Relaxed structures from a DFT study of Al on Ga's site at the threading edge (a-type) dislocation in GaN (P63mc)

They can include metastable forms and reference structures, such as a clean host or a free molecule. Learned potentials proposed many of the starting structures, and made any amorphous part.

The defect in the perfect supercell (AlGa335N336, charge -2), relaxed in r2SCAN:
672
Lattice="17.5099 -19.2996 0 20.6935 19.2996 0 0 0 10.3674" pbc="T T T"
N 17.51 -17.462 1.893
N 15.919 -14.706 1.947
N 19.101 -14.706 1.947
N 22.284 -14.705 1.948
N 11.143 -11.948 1.948
N 14.328 -11.949 1.948
N 17.51 -11.949 1.948
N 20.692 -11.949 1.948
N 23.876 -11.948 1.948
N 9.551 -9.191 1.948
N 12.735 -9.191 1.948
N 15.918 -9.191 1.948
N 19.101 -9.191 1.948
N 22.284 -9.192 1.948
N 25.468 -9.191 1.948
N 7.959 -6.433 1.948
N 11.143 -6.434 1.948
N 14.326 -6.434 1.948
N 17.51 -6.434 1.948
N 20.693 -6.434 1.948
N 23.877 -6.434 1.948
N 27.061 -6.433 1.948
N 30.244 -6.433 1.948
N 6.367 -3.676 1.948
N 9.55 -3.676 1.948
N 12.734 -3.677 1.948
N 15.918 -3.677 1.948
N 19.102 -3.677 1.948
N 22.285 -3.677 1.948
N 25.469 -3.677 1.948
N 28.653 -3.676 1.948
N 31.837 -3.676 1.948
N 1.591 -0.918 1.947
N 4.774 -0.919 1.948
N 7.958 -0.919 1.948
N 11.142 -0.919 1.948
N 14.326 -0.919 1.948
N 17.51 -0.919 1.948
N 20.694 -0.919 1.948
N 23.877 -0.919 1.948
N 27.061 -0.919 1.948
N 30.245 -0.919 1.948
N 33.429 -0.919 1.948
N 36.613 -0.918 1.947
N 3.182 1.838 1.947
N 6.365 1.837 1.948
N 9.55 1.838 1.948
N 12.734 1.838 1.948
N 15.918 1.838 1.948
N 19.102 1.838 1.948
N 22.286 1.838 1.948
N 25.47 1.838 1.948
N 28.654 1.838 1.948
N 31.838 1.838 1.948
N 35.021 1.838 1.947
N 7.958 4.595 1.948
N 11.142 4.595 1.948
N 14.326 4.595 1.948
N 17.51 4.595 1.948
N 20.694 4.595 1.948
N 23.877 4.595 1.948
N 27.061 4.595 1.948
N 30.245 4.595 1.948
N 33.429 4.594 1.948
N 9.55 7.352 1.948
N 12.734 7.352 1.948
N 15.918 7.352 1.948
N 19.102 7.352 1.948
N 22.285 7.352 1.948
N 25.469 7.352 1.948
N 28.653 7.352 1.948
N 11.143 10.109 1.948
N 14.326 10.11 1.948
N 17.51 10.11 1.948
N 20.694 10.11 1.948
N 23.877 10.11 1.948
N 27.061 10.11 1.948
N 15.918 12.867 1.948
N 19.102 12.867 1.948
N 22.285 12.867 1.948
N 25.469 12.867 1.948
N 17.511 15.625 1.948
N 20.694 15.624 1.948
N 23.876 15.625 1.948
Ga 14.327 -15.624 2.586
Ga 17.51 -15.632 2.576
Ga 20.693 -15.624 2.587
Ga 12.735 -12.867 2.586
Ga 15.919 -12.869 2.587
Ga 19.101 -12.869 2.587
Ga 22.285 -12.867 2.586
Ga 11.143 -10.11 2.586
Ga 14.327 -10.111 2.586
Ga 17.51 -10.111 2.587
Ga 20.693 -10.111 2.586
Ga 23.877 -10.11 2.586
Ga 27.06 -10.11 2.586
Ga 9.551 -7.352 2.586
Ga 12.734 -7.353 2.586
Ga 15.918 -7.353 2.586
Ga 19.101 -7.353 2.586
Ga 22.285 -7.353 2.586
Ga 25.469 -7.353 2.586
Ga 28.653 -7.352 2.586
Ga 4.774 -4.594 2.586
Ga 7.958 -4.595 2.586
Ga 11.142 -4.596 2.586
Ga 14.326 -4.596 2.586
Ga 17.51 -4.596 2.586
Ga 20.693 -4.596 2.586
Ga 23.877 -4.596 2.586
Ga 27.061 -4.595 2.586
Ga 30.245 -4.595 2.586
Ga 3.182 -1.836 2.587
Ga 6.366 -1.838 2.587
Ga 9.55 -1.838 2.586
Ga 12.734 -1.838 2.586
Ga 15.918 -1.838 2.586
Ga 19.101 -1.838 2.586
Ga 22.285 -1.838 2.586
Ga 25.469 -1.838 2.586
Ga 28.653 -1.838 2.586
Ga 31.837 -1.838 2.587
Ga 35.022 -1.836 2.587
Ga 1.584 0.923 2.576
Ga 4.773 0.919 2.587
Ga 7.957 0.919 2.586
Ga 11.142 0.919 2.586
Ga 14.326 0.919 2.586
Ga 17.51 0.919 2.586
Ga 20.694 0.919 2.586
Ga 23.877 0.919 2.586
Ga 27.061 0.919 2.586
Ga 30.246 0.919 2.586
Ga 33.431 0.919 2.587
Ga 36.619 0.923 2.576
Ga 6.366 3.676 2.586
Ga 9.55 3.676 2.586
Ga 12.734 3.676 2.586
Ga 15.918 3.676 2.586
Ga 19.102 3.676 2.586
Ga 22.285 3.676 2.586
Ga 25.469 3.676 2.586
Ga 28.653 3.676 2.586
Ga 31.837 3.676 2.586
Ga 7.958 6.433 2.586
Ga 11.142 6.433 2.586
Ga 14.326 6.433 2.586
Ga 17.51 6.433 2.586
Ga 20.694 6.433 2.586
Ga 23.877 6.433 2.586
Ga 27.061 6.433 2.586
Ga 30.245 6.433 2.586
Ga 12.734 9.19 2.586
Ga 15.918 9.191 2.586
Ga 19.102 9.191 2.586
Ga 22.285 9.191 2.586
Ga 25.469 9.19 2.586
Ga 28.652 9.19 2.586
Ga 14.327 11.948 2.586
Ga 17.51 11.948 2.586
Ga 20.694 11.948 2.586
Ga 23.877 11.948 2.586
Ga 27.06 11.948 2.586
Ga 15.919 14.706 2.586
Ga 19.102 14.705 2.586
Ga 22.285 14.705 2.586
Ga 20.693 17.462 2.587
N 14.327 -15.624 4.54
N 17.51 -15.628 4.531
N 20.692 -15.624 4.54
N 12.735 -12.867 4.54
N 15.919 -12.869 4.54
N 19.101 -12.869 4.54
N 22.285 -12.867 4.54
N 11.143 -10.11 4.54
N 14.327 -10.111 4.54
N 17.51 -10.111 4.54
N 20.693 -10.111 4.54
N 23.877 -10.11 4.54
N 27.061 -10.109 4.54
N 9.551 -7.352 4.54
N 12.734 -7.353 4.54
N 15.918 -7.353 4.54
N 19.102 -7.353 4.54
N 22.285 -7.353 4.54
N 25.469 -7.353 4.54
N 28.653 -7.352 4.54
N 4.774 -4.594 4.54
N 7.958 -4.595 4.54
N 11.142 -4.595 4.54
N 14.326 -4.596 4.54
N 17.51 -4.596 4.54
N 20.693 -4.596 4.54
N 23.877 -4.596 4.54
N 27.061 -4.595 4.54
N 30.245 -4.595 4.54
N 3.182 -1.836 4.54
N 6.366 -1.838 4.54
N 9.55 -1.838 4.54
N 12.734 -1.838 4.54
N 15.918 -1.838 4.54
N 19.102 -1.838 4.54
N 22.285 -1.838 4.54
N 25.469 -1.838 4.54
N 28.653 -1.838 4.54
N 31.837 -1.838 4.54
N 35.021 -1.836 4.54
N 1.588 0.921 4.531
N 4.773 0.919 4.54
N 7.957 0.919 4.54
N 11.142 0.919 4.54
N 14.326 0.919 4.54
N 17.51 0.919 4.54
N 20.694 0.919 4.54
N 23.878 0.919 4.54
N 27.062 0.919 4.54
N 30.246 0.919 4.54
N 33.43 0.92 4.54
N 36.615 0.921 4.531
N 6.366 3.676 4.54
N 9.55 3.676 4.54
N 12.734 3.676 4.54
N 15.918 3.676 4.54
N 19.102 3.676 4.54
N 22.285 3.676 4.54
N 25.469 3.676 4.54
N 28.653 3.676 4.54
N 31.837 3.676 4.54
N 7.958 6.433 4.54
N 11.142 6.433 4.54
N 14.326 6.433 4.54
N 17.51 6.433 4.54
N 20.693 6.433 4.54
N 23.877 6.433 4.54
N 27.061 6.433 4.54
N 30.245 6.433 4.54
N 12.735 9.191 4.54
N 15.918 9.191 4.54
N 19.102 9.191 4.54
N 22.285 9.191 4.54
N 25.469 9.191 4.54
N 28.652 9.19 4.54
N 14.327 11.948 4.54
N 17.51 11.948 4.54
N 20.694 11.948 4.54
N 23.877 11.948 4.54
N 27.06 11.948 4.54
N 15.919 14.706 4.54
N 19.102 14.705 4.54
N 22.285 14.705 4.54
N 20.694 17.463 4.54
Ga 17.51 -17.462 5.177
Ga 15.921 -14.707 5.178
Ga 19.099 -14.708 5.178
Ga 22.284 -14.705 5.178
Ga 11.143 -11.948 5.178
Ga 14.327 -11.949 5.178
Ga 17.51 -11.949 5.178
Ga 20.692 -11.949 5.178
Ga 23.876 -11.948 5.178
Ga 9.551 -9.191 5.178
Ga 12.735 -9.191 5.178
Ga 15.918 -9.191 5.178
Ga 19.101 -9.191 5.178
Ga 22.285 -9.191 5.178
Ga 25.468 -9.191 5.178
Ga 7.959 -6.433 5.178
Ga 11.143 -6.434 5.178
Ga 14.326 -6.434 5.178
Ga 17.51 -6.434 5.178
Ga 20.693 -6.434 5.178
Ga 23.877 -6.434 5.178
Ga 27.061 -6.433 5.178
Ga 30.244 -6.433 5.178
Ga 6.367 -3.676 5.178
Ga 9.55 -3.676 5.178
Ga 12.734 -3.676 5.178
Ga 15.918 -3.677 5.178
Ga 19.101 -3.677 5.178
Ga 22.285 -3.677 5.178
Ga 25.469 -3.676 5.178
Ga 28.653 -3.676 5.178
Ga 31.837 -3.676 5.178
Ga 1.591 -0.915 5.178
Ga 4.774 -0.919 5.178
Ga 7.958 -0.919 5.178
Ga 11.142 -0.919 5.178
Ga 14.326 -0.919 5.178
Ga 17.51 -0.919 5.178
Ga 20.693 -0.919 5.178
Ga 23.877 -0.919 5.178
Ga 27.061 -0.919 5.178
Ga 30.245 -0.919 5.178
Ga 33.429 -0.919 5.178
Ga 36.612 -0.915 5.178
Ga 3.18 1.837 5.178
Ga 6.365 1.838 5.178
Ga 9.55 1.838 5.178
Ga 12.734 1.838 5.178
Ga 15.918 1.838 5.178
Ga 19.102 1.838 5.178
Ga 22.285 1.838 5.178
Ga 25.469 1.838 5.178
Ga 28.654 1.838 5.178
Ga 31.838 1.838 5.178
Ga 35.024 1.837 5.178
Ga 7.958 4.595 5.178
Ga 11.142 4.595 5.178
Ga 14.326 4.595 5.178
Ga 17.51 4.595 5.178
Ga 20.694 4.595 5.178
Ga 23.877 4.595 5.178
Ga 27.061 4.595 5.178
Ga 30.245 4.595 5.178
Ga 33.429 4.595 5.178
Ga 9.55 7.352 5.178
Ga 12.734 7.352 5.178
Ga 15.918 7.352 5.178
Ga 19.102 7.352 5.178
Ga 22.285 7.352 5.178
Ga 25.469 7.352 5.178
Ga 28.653 7.352 5.178
Ga 11.143 10.109 5.178
Ga 14.326 10.11 5.178
Ga 17.51 10.11 5.178
Ga 20.694 10.11 5.178
Ga 23.877 10.11 5.178
Ga 27.061 10.11 5.178
Ga 15.918 12.867 5.178
Ga 19.102 12.867 5.178
Ga 22.285 12.867 5.178
Ga 25.468 12.867 5.178
Ga 17.511 15.625 5.178
Ga 20.693 15.625 5.178
Ga 23.876 15.625 5.178
N 17.51 -17.462 7.127
N 15.922 -14.708 7.133
N 19.098 -14.708 7.133
N 22.284 -14.706 7.131
N 11.143 -11.948 7.131
N 14.328 -11.949 7.132
N 17.51 -11.949 7.131
N 20.692 -11.95 7.132
N 23.876 -11.948 7.131
N 9.551 -9.191 7.131
N 12.735 -9.192 7.132
N 15.918 -9.191 7.132
N 19.101 -9.192 7.132
N 22.284 -9.192 7.132
N 25.468 -9.191 7.131
N 7.959 -6.433 7.131
N 11.143 -6.434 7.131
N 14.326 -6.434 7.131
N 17.51 -6.434 7.132
N 20.693 -6.434 7.131
N 23.877 -6.434 7.131
N 27.061 -6.434 7.131
N 30.244 -6.433 7.131
N 6.367 -3.676 7.132
N 9.55 -3.676 7.131
N 12.734 -3.677 7.131
N 15.918 -3.677 7.131
N 19.102 -3.677 7.131
N 22.285 -3.677 7.131
N 25.469 -3.677 7.131
N 28.653 -3.676 7.131
N 31.837 -3.676 7.132
N 1.591 -0.914 7.133
N 4.775 -0.919 7.131
N 7.958 -0.919 7.132
N 11.142 -0.919 7.131
N 14.326 -0.919 7.131
N 17.51 -0.919 7.131
N 20.694 -0.919 7.131
N 23.877 -0.919 7.131
N 27.061 -0.919 7.131
N 30.245 -0.919 7.132
N 33.429 -0.919 7.131
N 36.612 -0.914 7.133
N 3.179 1.836 7.133
N 6.365 1.838 7.132
N 9.549 1.838 7.132
N 12.734 1.838 7.131
N 15.918 1.838 7.131
N 19.102 1.838 7.131
N 22.286 1.838 7.131
N 25.47 1.838 7.131
N 28.654 1.838 7.132
N 31.838 1.838 7.132
N 35.024 1.836 7.133
N 7.958 4.595 7.131
N 11.142 4.595 7.131
N 14.326 4.595 7.131
N 17.51 4.595 7.131
N 20.694 4.595 7.131
N 23.877 4.595 7.131
N 27.061 4.595 7.131
N 30.245 4.595 7.131
N 33.429 4.594 7.131
N 9.55 7.352 7.131
N 12.734 7.352 7.131
N 15.918 7.352 7.131
N 19.102 7.352 7.131
N 22.285 7.352 7.131
N 25.469 7.352 7.131
N 28.653 7.352 7.131
N 11.142 10.109 7.131
N 14.326 10.11 7.131
N 17.51 10.11 7.131
N 20.694 10.11 7.131
N 23.877 10.11 7.131
N 27.061 10.11 7.131
N 15.918 12.867 7.132
N 19.102 12.867 7.131
N 22.285 12.867 7.131
N 25.468 12.867 7.132
N 17.511 15.625 7.132
N 20.694 15.625 7.131
N 23.876 15.625 7.132
Ga 14.327 -15.624 7.769
Ga 17.51 -15.629 7.78
Ga 20.692 -15.624 7.769
Ga 12.735 -12.867 7.77
Ga 15.919 -12.869 7.77
Ga 19.1 -12.869 7.77
Ga 22.284 -12.868 7.77
Ga 11.143 -10.11 7.77
Ga 14.327 -10.111 7.77
Ga 17.51 -10.111 7.77
Ga 20.693 -10.111 7.77
Ga 23.877 -10.11 7.77
Ga 27.06 -10.11 7.77
Ga 9.551 -7.353 7.77
Ga 12.735 -7.353 7.77
Ga 15.918 -7.353 7.77
Ga 19.102 -7.353 7.77
Ga 22.285 -7.353 7.77
Ga 25.469 -7.353 7.77
Ga 28.653 -7.352 7.77
Ga 4.774 -4.594 7.77
Ga 7.958 -4.595 7.77
Ga 11.142 -4.596 7.77
Ga 14.326 -4.596 7.77
Ga 17.51 -4.596 7.77
Ga 20.693 -4.596 7.77
Ga 23.877 -4.596 7.77
Ga 27.061 -4.595 7.77
Ga 30.245 -4.595 7.77
Ga 3.182 -1.836 7.77
Ga 6.366 -1.838 7.77
Ga 9.55 -1.838 7.77
Ga 12.734 -1.838 7.77
Ga 15.918 -1.838 7.77
Ga 19.102 -1.838 7.77
Ga 22.285 -1.838 7.77
Ga 25.469 -1.838 7.77
Ga 28.653 -1.838 7.77
Ga 31.837 -1.838 7.77
Ga 35.021 -1.836 7.77
Ga 1.587 0.922 7.779
Ga 4.773 0.919 7.77
Ga 7.957 0.919 7.77
Ga 11.142 0.919 7.77
Ga 14.326 0.919 7.77
Ga 17.51 0.919 7.77
Ga 20.694 0.919 7.77
Ga 23.877 0.919 7.77
Ga 27.062 0.919 7.77
Ga 30.246 0.919 7.77
Ga 33.431 0.919 7.77
Ga 36.616 0.922 7.779
Ga 6.366 3.676 7.77
Ga 9.55 3.676 7.77
Ga 12.734 3.676 7.77
Ga 15.918 3.676 7.77
Ga 19.102 3.676 7.77
Ga 22.285 3.676 7.77
Ga 25.469 3.676 7.77
Ga 28.653 3.676 7.77
Ga 31.837 3.676 7.77
Ga 7.958 6.433 7.77
Ga 11.142 6.433 7.77
Ga 14.326 6.433 7.77
Ga 17.51 6.433 7.77
Ga 20.693 6.433 7.77
Ga 23.877 6.433 7.77
Ga 27.061 6.433 7.77
Ga 30.245 6.433 7.77
Ga 12.734 9.19 7.77
Ga 15.918 9.191 7.77
Ga 19.102 9.191 7.77
Ga 22.285 9.191 7.77
Ga 25.469 9.191 7.77
Ga 28.652 9.19 7.77
Ga 14.327 11.948 7.77
Ga 17.51 11.948 7.77
Ga 20.694 11.948 7.77
Ga 23.877 11.948 7.77
Ga 27.06 11.948 7.77
Ga 15.919 14.706 7.77
Ga 19.102 14.706 7.77
Ga 22.285 14.705 7.77
Ga 20.693 17.463 7.769
N 17.51 -15.671 9.739
N 14.327 -15.624 9.722
N 20.692 -15.624 9.722
N 12.735 -12.868 9.723
N 15.921 -12.875 9.723
N 19.098 -12.875 9.723
N 22.284 -12.868 9.723
N 11.143 -10.11 9.723
N 14.328 -10.113 9.723
N 17.51 -10.112 9.723
N 20.692 -10.113 9.723
N 23.876 -10.11 9.723
N 27.06 -10.11 9.723
N 9.55 -7.352 9.723
N 12.735 -7.354 9.723
N 15.918 -7.354 9.723
N 19.101 -7.354 9.723
N 22.285 -7.354 9.723
N 25.469 -7.353 9.723
N 28.653 -7.352 9.723
N 4.773 -4.592 9.723
N 7.958 -4.595 9.723
N 11.142 -4.596 9.723
N 14.326 -4.596 9.723
N 17.51 -4.596 9.723
N 20.693 -4.596 9.723
N 23.877 -4.596 9.723
N 27.061 -4.595 9.723
N 30.245 -4.594 9.723
N 3.178 -1.831 9.723
N 6.365 -1.837 9.723
N 9.549 -1.838 9.723
N 12.734 -1.838 9.723
N 15.918 -1.838 9.723
N 19.102 -1.838 9.723
N 22.285 -1.838 9.723
N 25.47 -1.838 9.723
N 28.654 -1.838 9.723
N 31.839 -1.837 9.723
N 35.025 -1.831 9.723
N 1.551 0.943 9.739
N 4.766 0.92 9.723
N 7.955 0.919 9.723
N 11.141 0.919 9.723
N 14.325 0.919 9.723
N 17.51 0.919 9.723
N 20.694 0.919 9.723
N 23.878 0.919 9.723
N 27.062 0.919 9.723
N 30.248 0.92 9.723
N 33.437 0.92 9.723
N 36.652 0.943 9.739
N 6.365 3.676 9.723
N 9.55 3.676 9.723
N 12.734 3.676 9.723
N 15.918 3.676 9.723
N 19.102 3.676 9.723
N 22.285 3.676 9.723
N 25.469 3.676 9.723
N 28.654 3.676 9.723
N 31.838 3.676 9.723
N 7.958 6.433 9.723
N 11.142 6.433 9.723
N 14.326 6.433 9.723
N 17.51 6.433 9.723
N 20.694 6.433 9.723
N 23.877 6.433 9.723
N 27.061 6.433 9.723
N 30.245 6.433 9.723
N 12.735 9.191 9.723
N 15.918 9.191 9.723
N 19.102 9.191 9.723
N 22.285 9.191 9.723
N 25.469 9.191 9.723
N 28.652 9.191 9.723
N 14.327 11.949 9.723
N 17.51 11.948 9.723
N 20.694 11.948 9.723
N 23.877 11.948 9.723
N 27.06 11.948 9.723
N 15.92 14.708 9.723
N 19.102 14.706 9.723
N 22.285 14.706 9.723
N 20.694 17.463 9.722
Al 17.51 -17.462 10.357
Ga 15.924 -14.715 10.361
Ga 19.096 -14.715 10.361
Ga 22.283 -14.706 10.362
Ga 14.329 -11.952 10.362
Ga 17.51 -11.951 10.362
Ga 20.691 -11.952 10.362
Ga 11.144 -11.948 10.362
Ga 23.876 -11.948 10.362
Ga 9.551 -9.191 10.362
Ga 12.736 -9.192 10.362
Ga 15.918 -9.192 10.362
Ga 19.101 -9.192 10.362
Ga 22.284 -9.192 10.362
Ga 25.468 -9.191 10.362
Ga 7.959 -6.433 10.362
Ga 11.143 -6.434 10.362
Ga 14.326 -6.434 10.362
Ga 17.51 -6.434 10.362
Ga 20.693 -6.434 10.362
Ga 23.877 -6.434 10.362
Ga 27.061 -6.433 10.362
Ga 30.245 -6.433 10.362
Ga 6.366 -3.675 10.362
Ga 9.55 -3.676 10.362
Ga 12.734 -3.677 10.362
Ga 15.918 -3.677 10.362
Ga 19.102 -3.677 10.362
Ga 22.285 -3.677 10.362
Ga 25.469 -3.676 10.362
Ga 28.653 -3.676 10.362
Ga 31.837 -3.675 10.362
Ga 1.586 -0.909 10.361
Ga 4.773 -0.918 10.362
Ga 7.957 -0.919 10.362
Ga 11.142 -0.919 10.362
Ga 14.326 -0.919 10.362
Ga 17.51 -0.919 10.362
Ga 20.694 -0.919 10.362
Ga 23.877 -0.919 10.362
Ga 27.061 -0.919 10.362
Ga 30.246 -0.919 10.362
Ga 33.431 -0.918 10.362
Ga 36.617 -0.909 10.361
Ga 3.172 1.838 10.361
Ga 6.362 1.838 10.362
Ga 9.548 1.838 10.362
Ga 12.733 1.838 10.362
Ga 15.918 1.838 10.362
Ga 19.102 1.838 10.362
Ga 22.286 1.838 10.362
Ga 25.47 1.838 10.362
Ga 28.655 1.838 10.362
Ga 31.841 1.838 10.362
Ga 35.031 1.838 10.361
Ga 7.958 4.594 10.362
Ga 11.142 4.595 10.362
Ga 14.326 4.595 10.362
Ga 17.51 4.595 10.362
Ga 20.694 4.595 10.362
Ga 23.877 4.595 10.362
Ga 27.061 4.595 10.362
Ga 30.245 4.595 10.362
Ga 33.43 4.594 10.362
Ga 9.55 7.352 10.362
Ga 12.734 7.352 10.362
Ga 15.918 7.353 10.362
Ga 19.102 7.353 10.362
Ga 22.285 7.352 10.362
Ga 25.469 7.352 10.362
Ga 28.653 7.352 10.362
Ga 11.143 10.109 10.362
Ga 14.326 10.11 10.362
Ga 17.51 10.11 10.362
Ga 20.694 10.11 10.362
Ga 23.877 10.11 10.362
Ga 27.06 10.11 10.362
Ga 15.919 12.868 10.362
Ga 19.102 12.868 10.362
Ga 22.285 12.868 10.362
Ga 25.468 12.868 10.362
Ga 17.512 15.628 10.362
Ga 20.693 15.626 10.362
Ga 23.874 15.628 10.362
